Relaxed surfaces of TeSe3O (P1)

Miller indices refer to the conventional cell with roughly a = 4.4 Å, b = 6.6 Å, c = 10.4 Å, alpha = 101.4°, beta = 97.0°, gamma = 94.8°. A slab's termination, or an adsorbate's site, needn't be the most stable one. Unless it was free, the lattice is the bulk crystal's, which may come from another functional.

A (01-1) slab (6 O, 18 Se and 6 Te atoms), relaxed in r2SCAN+D4 with the first 10 atoms held:
30
Lattice="4.3383 0 0 2.0066 10.5295 0 0 0 28.9133" pbc="T T F"
Te 3.257 10.461 12.85
Se 4.851 6.268 13.007
O 5.085 10.109 12.986
O 2.888 8.594 13.358
Se 1.814 4.434 13.551
Te 5.713 8.223 14.585
Se 0.98 0.257 15.606
Se 3.884 2.125 15.554
Se 1.038 3.95 15.736
Se 2.866 6.835 16.063
Se 5.625 8.423 7.046
O 3.511 2.186 7.363
Te 1.694 2.455 7.498
O 1.375 0.533 7.56
Se 2.457 6.631 7.905
Te 6.254 10.338 8.742
Se 4.34 4.595 9.99
Se 1.416 2.696 10.072
Se 1.542 6.376 10.157
Se 3.455 9.102 10.212
Se 4.443 3.835 18.711
O 4.539 7.968 18.734
Te 2.708 8.2 18.767
O 2.395 6.307 19.13
Se 1.372 2.058 19.447
Te 5.296 5.76 20.432
Se 2.484 8.514 21.407
Se 5.406 10.387 21.443
Se 0.568 1.657 21.622
Se 2.42 4.529 21.878

A (1-11) slab (8 O, 24 Se and 8 Te atoms), relaxed in r2SCAN+D4 with the first 16 atoms held:
40
Lattice="7.2261 0 0 2.4737 10.4297 0 0 0 27.7904" pbc="T T F"
Se 4.376 2.407 11.909
Te 4.69 8.971 12.197
O 2.474 7.713 12.338
Se 5.471 5.888 12.502
Se 1.176 0.928 12.724
Se 7.086 9.517 12.741
Se 2.883 2.124 13.727
O 4.37 8.381 14.064
Te 3.537 6.623 14.37
Se 6.298 3.247 14.568
Se 6.6 1.045 15.376
Te 6.914 7.609 15.664
O 4.698 6.351 15.805
Se 7.695 4.526 15.969
Se 2.084 8.155 16.207
Se 5.873 9.996 16.191
Se 1.81 5.839 7.453
O 7.508 9.643 7.69
Te 5.856 8.753 8.122
Se 2.163 3.644 8.152
Te 9.382 9.97 8.474
Se 6.078 2.039 8.728
Se 3.042 7.083 9.007
Se 2.263 0.278 9.286
O 6.436 7.809 9.584
Se 7.775 3.194 9.805
O 8.861 9.584 10.302
Se 4.1 4.591 11.102
Te 8.319 7.788 11.077
Se 5.121 0.716 17.2
O 6.569 7.066 17.525
Te 5.808 5.299 17.919
Te 2.024 5.754 18.984
O 7.118 5.064 19.249
Se 1.169 0.065 19.301
Se 7.646 2.248 19.536
Se 4.366 6.447 19.82
Se 8.219 7.945 20.217
Se 2.356 3.546 20.261
Se 2.665 9.205 21.112

A (02-1) slab (16 O, 48 Se and 16 Te atoms), relaxed in r2SCAN+D4 with the first 28 atoms held:
80
Lattice="8.6766 0 0 -0.959 19.5126 0 0 0 26.7088" pbc="T T F"
Se 2.866 8.653 11.915
Se 7.204 8.653 11.915
O -0.078 18.988 11.899
O 4.26 18.988 11.899
Se 1.886 16.661 12.246
Se 6.224 16.661 12.246
Se 1.038 5.8 12.448
Se 5.376 5.8 12.448
Se 3.884 4.001 12.809
Se 8.222 4.001 12.809
Te 2.747 18.993 13.181
Te 7.086 18.993 13.181
Se 3.187 15.068 13.303
Se 7.525 15.068 13.303
Se 0.98 2.23 13.406
Se 5.318 2.23 13.406
Te 2.623 10.557 13.953
Te 6.962 10.557 13.953
O 0.113 10.26 14.186
O 4.451 10.26 14.186
O 2.254 8.921 14.985
O 6.592 8.921 14.985
Se -0.1 18.099 15.001
Se 4.238 18.099 15.001
Se -0.121 6.594 15.332
Se 4.217 6.594 15.332
Se 2.411 15.245 15.534
Se 6.749 15.245 15.534
Se 0.518 15.951 7.153
Se 3.007 15.79 7.273
O 4.945 11.556 8.095
Te 3.13 11.838 8.15
Te 7.469 11.911 8.395
O 0.623 11.728 8.606
Se -0.109 19.224 8.553
Se 4.977 18.585 8.826
O 7.178 10.044 8.897
O 2.823 10.079 8.949
Se 0.72 7.301 9.03
Se 5.098 7.262 9.007
Se -0.184 16.918 9.076
Se 3.468 16.841 9.289
Se 5.074 14.34 10.095
Se 1.925 5.738 10.214
Se 6.278 5.696 10.226
Te 5.707 9.541 10.177
Te 1.354 9.58 10.222
Se 3.07 13.181 10.394
Se 6.963 12.896 10.705
Te 5.602 1.027 10.798
Te 1.267 1.068 10.809
O 3.081 0.68 11.065
O 7.425 0.832 11.151
Se 0.931 13.463 15.902
Se 5.259 13.461 15.899
Se 5.526 5.044 16.416
Te 0.816 8.874 16.408
Te 5.155 8.876 16.405
Se 2.409 11.715 16.402
Se 6.73 11.712 16.406
Se 1.166 5.059 16.465
O 2.558 0.874 16.687
Te 0.694 0.656 16.757
Te 4.579 0.433 17.063
O 5.601 19.314 17.527
O 2.965 18.283 17.804
O -0.526 18.564 17.92
Se 2.248 8.079 18.169
Se 6.602 8.093 18.159
Se 6.757 16.081 18.608
Se 0.411 5.229 18.683
Se 4.842 5.172 18.668
Se 3.288 3.443 19.039
Se 7.58 3.435 18.996
Te 6.533 18.664 19.052
Se 0.439 1.658 19.348
Se 3.221 15.485 19.469
Se 4.582 1.509 19.559
Te 2.943 17.974 19.774
Se 5.419 15.215 20.278

A (13-3) slab (12 O, 36 Se and 12 Te atoms), relaxed in r2SCAN+D4 with the first 27 atoms held:
60
Lattice="10.719 0 0 -4.9161 14.1639 0 0 0 26.5514" pbc="T T F"
Se 7.092 4.312 11.111
Te -2.603 11.21 11.2
Se 5.02 5.267 11.731
Se 3.587 10.662 11.724
O -0.7 10.993 11.659
Se 8.659 5.9 11.868
O -2.6 12.858 12.076
Te -0.052 9.201 12.21
Se 1.218 13.298 12.293
Se 1.844 6.283 12.537
Se 6.28 8.21 12.832
Te 1.501 0.945 12.921
Se 7.691 0.397 13.445
O 3.404 0.728 13.38
Se 4.208 9.165 13.452
Se -2.872 9.799 13.589
O 1.504 2.593 13.797
Te -0.865 13.1 13.931
Se 5.322 3.033 14.014
Se 1.032 10.182 14.258
Te 0.689 4.844 14.642
Se 5.468 12.109 14.553
O 2.591 4.626 15.101
Se 6.879 4.296 15.166
Se 3.396 13.064 15.173
Se -3.684 13.697 15.31
O 0.692 6.492 15.518
O -0.523 3.068 6.776
Se 3.686 1.768 7.083
Te 8.914 3.655 7.9
Se 5.207 2.959 8.31
Te 1.508 1.912 8.564
O -1.051 5.247 8.567
Se 2.925 5.788 8.729
Se 7.834 0.572 9.401
Te -1.79 7.217 9.633
O 0.123 7.17 9.901
Se 5.743 1.437 10.073
Se 9.397 2.169 10.119
Se 4.485 6.866 10.059
O -1.841 8.972 10.307
Te 0.973 5.347 10.404
Se 2.011 9.476 10.531
Se 2.52 2.552 10.756
Se 4.447 6.863 15.739
Te 3.284 2.884 15.794
Se 0.123 13.981 15.964
Se 9.502 1.917 16.259
Te -0.112 8.868 16.556
Se 7.448 2.853 16.939
Se 6.013 8.048 16.874
Se 0.34 3.492 16.993
O 1.783 8.605 17.035
O -0.353 10.482 17.298
Te 2.433 6.829 17.626
Se 4.275 3.865 17.763
Se 8.593 6.009 17.848
Se 6.463 6.73 18.765
Se -0.55 7.313 18.878
Se 3.667 7.612 19.522

A (13-3) slab (12 O, 36 Se and 12 Te atoms), relaxed in r2SCAN+D4 with the first 27 atoms held:
60
Lattice="10.719 0 0 -4.9161 14.1639 0 0 0 26.5514" pbc="T T F"
Se 7.092 4.312 11.111
Te -2.603 11.21 11.2
Se 5.02 5.267 11.731
Se 3.587 10.662 11.724
O -0.7 10.993 11.659
Se 8.659 5.9 11.868
O -2.6 12.858 12.076
Te -0.052 9.201 12.21
Se 1.218 13.298 12.293
Se 1.844 6.283 12.537
Se 6.28 8.21 12.832
Te 1.501 0.945 12.921
Se 7.691 0.397 13.445
O 3.404 0.728 13.38
Se 4.208 9.165 13.452
Se -2.872 9.799 13.589
O 1.504 2.593 13.797
Te -0.865 13.1 13.931
Se 5.322 3.033 14.014
Se 1.032 10.182 14.258
Te 0.689 4.844 14.642
Se 5.468 12.109 14.553
O 2.591 4.626 15.101
Se 6.879 4.296 15.166
Se 3.396 13.064 15.173
Se -3.684 13.697 15.31
O 0.692 6.492 15.518
O -0.522 3.057 6.779
Se 3.693 1.71 7.088
Te 8.919 3.65 7.905
Se 5.216 2.931 8.287
Te 1.516 1.933 8.551
O -1.043 5.243 8.566
Se 2.927 5.781 8.73
Se 7.843 0.568 9.411
Te -1.793 7.216 9.633
O 0.121 7.172 9.9
Se 5.751 1.437 10.072
Se 9.401 2.171 10.127
Se 4.483 6.865 10.06
O -1.852 8.971 10.298
Te 0.971 5.353 10.404
Se 2.011 9.478 10.528
Se 2.526 2.54 10.753
Te 3.283 2.889 15.803
Se 4.434 6.896 15.765
Se 0.124 13.985 15.963
Se 9.498 1.91 16.253
Te -0.163 8.865 16.545
Se 7.446 2.845 16.936
Se 5.98 8.106 16.908
Se 0.339 3.487 16.986
O 1.737 8.631 17.027
O -0.427 10.493 17.253
Te 2.4 6.867 17.633
Se 4.282 3.871 17.762
Se 8.569 5.997 17.935
Se 6.457 6.79 18.797
Se -0.574 7.373 18.88
Se 3.612 7.671 19.531

A (12-2) slab (10 O, 30 Se and 10 Te atoms), relaxed in r2SCAN+D4 with the first 20 atoms held:
50
Lattice="10.719 0 0 -4.104 10.4085 0 0 0 27.3928" pbc="T T F"
Se 7.092 2.723 11.504
O -1.787 7.432 11.527
Se 2.03 7.83 11.814
Se 5.02 3.563 12.274
Se 8.659 4.165 12.514
Te -2.603 9.512 12.733
O -0.7 9.222 13.149
Se 1.844 4.432 13.237
Se 3.587 8.885 13.159
Te -0.052 7.364 13.396
Se 6.28 6.284 13.846
O 1.504 0.584 13.869
Se 5.322 0.982 14.156
Se 4.208 7.123 14.616
Se -2.872 7.725 14.855
Te 0.689 2.664 15.074
Se 6.879 2.037 15.501
O 2.591 2.374 15.491
Se 1.032 7.992 15.579
Te 3.239 0.516 15.738
O -0.663 2.14 7.064
Se 3.561 0.196 7.165
Se 5.185 1.553 8.087
Te 8.849 2.587 8.322
Te 1.455 0.735 8.576
O -1.045 4.051 9.175
Se 3.773 9.73 9.314
Se 2.951 4.4 9.413
Se 5.76 0.163 9.922
Se 9.399 0.821 10.295
Te -1.769 5.843 10.537
O 0.153 5.711 10.783
Se 2.495 0.916 10.877
Se 4.48 5.381 10.854
Te 0.947 3.829 10.975
O 0.829 4.224 16.179
Se 5.419 9.909 16.228
Se 4.247 4.622 16.614
Se 7.452 0.319 17.01
Se 0.338 0.99 17.169
Te -0.614 6.432 17.226
Se 4.241 1.051 17.876
Te 1.984 4.291 18.025
O 1.225 6.051 18.032
Se 5.941 5.191 18.141
Se 7.809 3.387 18.207
O -1.037 7.853 18.227
Se -1.361 4.645 19.303
Se 5.053 4.203 20.133
Se 3.083 5.353 20.22

A (-121) slab (10 O, 30 Se and 10 Te atoms), relaxed in r2SCAN+D4 with the first 15 atoms held:
50
Lattice="10.1577 0 0 1.05 10.317 0 0 0 25.8288" pbc="T T F"
Se 9.013 7.08 10.625
Se 7.406 5.388 10.952
Te 1.045 10.225 11.219
Te 7.752 9.07 12.116
Se 4.092 4.422 12.263
Se 8.258 4.192 12.805
Se 5.772 1.27 12.914
Se 2.322 3.086 12.919
O 9.359 9.634 12.88
O 0.414 0.689 12.994
Se 2.29 7.977 13.118
Se 0.683 6.285 13.445
Te 3.43 0.806 13.712
Te 1.029 9.967 14.61
Se 7.527 5.319 14.756
O 3.068 7.586 7.437
Se 7.865 2.096 7.635
O 5.347 9.054 7.849
Se 5.744 1.247 7.927
Se 5.791 5.879 8.013
Te 1.232 7.113 8.03
Se 10.585 9.409 8.372
Se 4.137 4.283 8.459
Se 1.826 1.812 8.561
Te 4.365 7.836 8.929
Te 7.255 9.143 8.851
Se 0.495 3.465 9.515
Se 8.688 2.217 9.893
O 6.026 8.577 10.217
Se 2.432 0.419 10.357
Se 4.906 3.197 10.422
O 8.095 10.067 10.453
Se 5.735 8.867 15.282
O 1.664 0.068 15.369
Se 9.271 2.135 15.354
Se 5.634 4.013 15.426
Se 1.472 5.133 15.389
O 3.823 1.541 15.475
Se 4.1 7.191 15.631
Te 6.594 1.21 16.856
Te 3.208 0.492 17.03
Se 5.069 5.563 17.056
Se 1.142 6.541 17.25
Se 7.775 7.594 17.313
Te 9.799 2.284 17.845
Se 2.185 2.745 17.778
Se 9.098 9.533 17.773
O 4.918 0.954 17.884
O 7.343 2.336 18.082
Se 9.274 6.089 18.327

A (11-1) slab (8 O, 24 Se and 8 Te atoms), relaxed in r2SCAN+D4 with the first 16 atoms held:
40
Lattice="7.9509 0 0 -3.513 9.7571 0 0 0 27.9791" pbc="T T F"
Te -0.198 0.924 11.845
Se 3.487 6.205 11.921
Te 1.138 9.29 11.912
Se -0.071 4.865 12.112
O 5.812 1.096 12.212
Se 2.133 4.545 12.92
Se 3.192 8.061 13.342
O 0.199 9.721 13.466
Se 5.035 3.556 13.866
Se 0.353 1.865 14.113
Te 5.04 1.266 15.213
Se 0.774 6.547 15.289
Te -1.575 9.632 15.28
Se 5.167 5.207 15.48
O 3.099 1.437 15.58
Se -0.58 4.886 16.289
Se 2.68 2.704 7.068
O 4.013 9.321 7.491
Se 2.615 4.486 8.529
Te 1.986 0.688 8.564
Se -1.888 5.837 8.71
Te 3.402 8.265 8.819
Se 4.698 4.142 9.612
Se -2.241 7.683 10.124
O 2.809 9.51 10.104
Se -0.192 3.193 10.504
Se 3.002 1.394 10.774
Se 0.398 8.355 16.762
O 1.016 0.383 16.889
Se 5.668 2.246 17.421
Se 2.164 3.56 17.495
Te 3.138 9.657 18.54
Se 5.107 6.159 18.565
Te 1.933 1.153 18.68
O 0.094 1.221 19.216
Se 2.897 5.06 19.164
O 5.51 0.051 19.917
Se 4.896 7.92 19.995
Se 3.976 3.504 20.658
Se 2.138 2.241 21.117

A (02-1) slab (8 O, 24 Se and 8 Te atoms), relaxed in r2SCAN+D4 with the first 14 atoms held:
40
Lattice="4.3383 0 0 -0.959 19.5126 0 0 0 26.7088" pbc="T T F"
Se 2.866 8.653 11.915
O -0.078 18.988 11.899
Se 1.886 16.661 12.246
Se 1.038 5.8 12.448
Se 3.884 4.001 12.809
Te 2.747 18.993 13.181
Se 3.187 15.068 13.303
Se 0.98 2.23 13.406
Te 2.623 10.557 13.953
O 0.113 10.26 14.186
O 2.254 8.921 14.985
Se -0.1 18.099 15.001
Se -0.121 6.594 15.332
Se 2.411 15.245 15.534
Se -0.591 15.664 7.966
O 0.776 11.239 8.126
Te 3.319 11.64 8.248
Se -0.151 19.349 8.441
Se 2.623 17.645 8.58
O 2.944 9.859 8.924
Se 0.75 7.184 9.007
Se 0.455 14.472 9.692
Te 1.382 9.468 10.143
Se 1.957 5.655 10.24
Se 3.314 12.825 10.567
Te 1.222 1.098 10.841
O 3.048 0.727 11.048
Se 0.913 13.455 15.854
Se 1.206 5.058 16.416
Te 0.815 8.877 16.405
Se 2.386 11.716 16.388
Te 0.497 0.482 17.033
O 1.406 19.465 17.334
O -0.791 18.347 18.088
Se 2.265 8.092 18.157
Se 0.504 5.211 18.649
Se 1.485 15.893 18.574
Se 3.326 3.423 18.968
Te 1.774 18.173 18.963
Se 0.396 1.595 19.464

A (1-11) slab (8 O, 24 Se and 8 Te atoms), relaxed in r2SCAN+D4 with the first 19 atoms held:
40
Lattice="7.2261 0 0 2.4737 10.4297 0 0 0 29.3651" pbc="T T F"
Te 6.914 7.609 11.694
O 4.698 6.351 11.834
Se 7.695 4.526 11.998
Se 2.084 8.155 12.237
Se 5.873 9.996 12.221
Se 5.107 0.761 13.223
O 6.594 7.019 13.56
Te 5.761 5.261 13.866
Se 1.296 1.885 14.064
Se 4.071 10.113 14.872
Te 1.912 6.247 15.161
O 6.922 4.989 15.301
Se 2.693 3.164 15.465
Se 4.308 6.793 15.704
Se 8.097 8.633 15.687
Se 2.578 9.829 16.69
O 1.592 5.657 17.027
Te 7.985 3.899 17.333
Se 3.52 0.523 17.531
Se 4.099 4.56 7.121
Se 4.524 2.362 7.772
Te 4.827 8.856 8.115
Se 1.291 0.866 8.46
Se 5.417 5.82 8.586
Se 7.129 9.251 8.619
Se 3.022 1.946 9.52
O 3.99 8.362 9.871
Te 3.473 6.552 10.463
Se 6.325 3.227 10.598
Se 6.604 1.04 11.409
Se 6.26 8.724 18.337
O 1.923 3.574 18.722
Te 4.159 4.884 18.73
Se 5.07 1.664 18.865
Se 6.549 5.489 19.13
Se 3.069 7.218 19.278
Se 4.829 8.4 20.19
O 3.926 4.228 20.554
Te 3.422 2.342 20.84
O 4.406 2.046 22.296
